Relaxed structures: Fm-3m KBr(100) on Fd-3m Ge(100)

4 cells of KBr(100) on 5 of Ge(100), with [01-1] along [01-3]; the film is strained by −3.4% and −3.4% in the plane and +0.5% along its normal. The learned potential PET-MAD placed the film on the substrate, for up to three pairs of terminations. DFT then relaxed up to 6 Å on each side of the interface, with the rest of the substrate held and the rest of the film rigid, and the same atoms of each slab alone.

The interface (24 Br, 80 Ge, 10 H and 24 K atoms), relaxed in r2SCAN+rVV10:
138
Lattice="4.0008 8.0016 0 -8.0016 4.0008 0 0 0 56" pbc="T T F"
H -2.807 2.016 7.131
H -1.188 2.007 7.136
H -6.807 6.016 7.131
H -5.189 6.008 7.136
H -2.807 6.016 7.131
H -1.188 6.008 7.136
H 1.194 6.016 7.131
H 2.812 6.008 7.136
H -2.807 10.017 7.131
H -1.188 10.009 7.136
Ge -3.996 2.009 8.076
Ge 0.005 2.009 8.076
Ge -3.996 6.01 8.076
Ge 0.005 6.01 8.076
Ge -3.996 10.011 8.076
Ge 0.003 0.008 9.453
Ge -3.997 4.009 9.453
Ge 0.003 4.009 9.453
Ge -3.997 8.01 9.453
Ge 0.003 8.01 9.453
Ge -5.998 4.005 10.862
Ge -1.997 4.005 10.862
Ge 2.004 4.005 10.862
Ge -1.997 8.006 10.862
Ge 2.004 8.006 10.862
Ge -1.999 2.005 12.283
Ge -6 6.005 12.283
Ge -1.999 6.005 12.283
Ge 2.001 6.005 12.283
Ge -2 10.006 12.283
Ge -4.001 2 13.7
Ge 0 2 13.7
Ge -4.001 6.001 13.7
Ge 0 6.001 13.7
Ge -4.001 10.002 13.7
Ge 0 0 15.114
Ge -4.001 4.001 15.114
Ge 0 4.001 15.114
Ge -4.001 8.002 15.114
Ge 0 8.002 15.114
Ge -6.001 4.001 16.529
Ge -2 4.001 16.529
Ge 2 4.001 16.529
Ge -2 8.002 16.529
Ge 2 8.002 16.529
Ge -2 2 17.943
Ge -6.001 6.001 17.943
Ge -2 6.001 17.943
Ge 2 6.001 17.943
Ge -2 10.002 17.943
Ge -4.001 2 19.358
Ge 0 2 19.358
Ge -4.001 6.001 19.358
Ge 0 6.001 19.358
Ge -4.001 10.002 19.358
Ge 0 0 20.772
Ge -4.001 4.001 20.772
Ge 0 4.001 20.772
Ge -4.001 8.002 20.772
Ge 0 8.002 20.772
Ge -6.001 4.001 22.187
Ge -2 4.001 22.187
Ge 2 4.001 22.187
Ge -2 8.002 22.187
Ge 2 8.002 22.187
Ge -2 2 23.601
Ge -6.001 6.001 23.601
Ge -2 6.001 23.601
Ge 2 6.001 23.601
Ge -2 10.002 23.601
Ge 0.008 2.057 25.004
Ge -3.994 5.931 25.011
Ge -0.009 6.069 25.008
Ge -4.01 9.918 24.998
Ge -3.996 2.01 25.059
Ge -4.005 11.981 26.299
Ge 0.036 4.092 26.422
Ge -4.053 7.897 26.431
Ge -4.01 3.983 26.534
Ge -0.006 8.036 26.515
Ge 1.991 4.014 27.906
Ge -6.092 4.116 27.875
Ge -1.972 4.097 27.945
Ge -2.058 7.908 27.915
Ge 2.074 7.866 27.869
Ge -0.982 1.972 28.666
Ge -2.991 10.016 28.75
Ge -1.17 6.036 29.316
Ge 2.524 5.959 29.419
Ge -6.593 6.059 29.368
Br -2.788 6.086 31.485
K 0.354 7.067 32.231
Br -0.811 10.043 32.229
K -1.766 3.072 32.252
K -5.763 5.076 32.435
K -3.857 9.102 32.359
Br 3.269 8.143 32.544
Br 1.182 4.064 32.66
Br -1.802 3.094 35.643
Br 0.222 7.075 35.647
K -0.773 10.059 35.594
Br -5.723 5.069 35.714
K -2.745 6.079 35.745
K 3.238 8.084 35.715
Br -3.763 9.05 35.672
K 1.217 4.068 35.775
K -1.757 3.064 38.986
Br 1.243 4.064 38.986
K -5.758 5.064 38.986
Br -2.757 6.064 38.986
K 0.243 7.064 38.986
Br 3.244 8.065 38.986
K -3.758 9.065 38.986
Br -0.757 10.065 38.986
Br -1.757 3.064 42.276
K 1.243 4.064 42.276
Br -5.758 5.064 42.276
K -2.757 6.064 42.276
Br 0.243 7.064 42.276
K 3.244 8.065 42.276
Br -3.758 9.065 42.276
K -0.757 10.065 42.276
K -1.749 3.07 45.57
Br 1.25 4.071 45.561
K -5.75 5.07 45.57
Br -2.751 6.072 45.561
K 0.251 7.071 45.57
Br 3.251 8.072 45.561
K -3.75 9.071 45.57
Br -0.75 10.073 45.561
K 1.244 4.068 48.84
K -2.757 6.069 48.84
K 3.245 8.069 48.84
K -0.756 10.069 48.84
Br -1.757 3.07 48.866
Br -5.758 5.071 48.866
Br 0.244 7.071 48.866
Br -3.757 9.072 48.866

The strained slab of Fm-3m KBr(100) alone (24 Br and 24 K atoms), relaxed in r2SCAN+rVV10:
48
Lattice="4.0008 8.0016 0 -8.0016 4.0008 0 0 0 30.24" pbc="T T F"
K -1.734 3.051 6.909
Br 1.268 4.053 6.894
K -5.733 5.052 6.93
Br -2.732 6.054 6.897
K 0.268 7.053 6.912
Br 3.269 8.054 6.883
K -3.732 9.052 6.915
Br -0.733 10.055 6.889
Br -1.735 3.047 10.191
K 1.266 4.046 10.191
Br -5.735 5.048 10.2
K -2.732 6.047 10.182
Br 0.267 7.049 10.192
K 3.268 8.047 10.182
Br -3.735 9.049 10.193
K -0.734 10.046 10.188
K -1.735 3.042 13.477
Br 1.266 4.042 13.477
K -5.736 5.042 13.477
Br -2.735 6.043 13.477
K 0.266 7.043 13.477
Br 3.266 8.043 13.477
K -3.735 9.043 13.477
Br -0.735 10.043 13.477
Br -1.735 3.042 16.768
K 1.266 4.042 16.768
Br -5.736 5.042 16.768
K -2.735 6.043 16.768
Br 0.266 7.043 16.768
K 3.266 8.043 16.768
Br -3.735 9.043 16.768
K -0.735 10.043 16.768
K -1.727 3.048 20.061
Br 1.273 4.05 20.052
K -5.727 5.049 20.061
Br -2.728 6.05 20.052
K 0.274 7.049 20.061
Br 3.273 8.05 20.052
K -3.727 9.049 20.061
Br -0.728 10.051 20.052
K 1.267 4.046 23.331
K -2.734 6.047 23.331
K 3.267 8.047 23.331
K -0.734 10.048 23.331
Br -1.734 3.049 23.358
Br -5.735 5.049 23.358
Br 0.266 7.049 23.358
Br -3.735 9.05 23.358
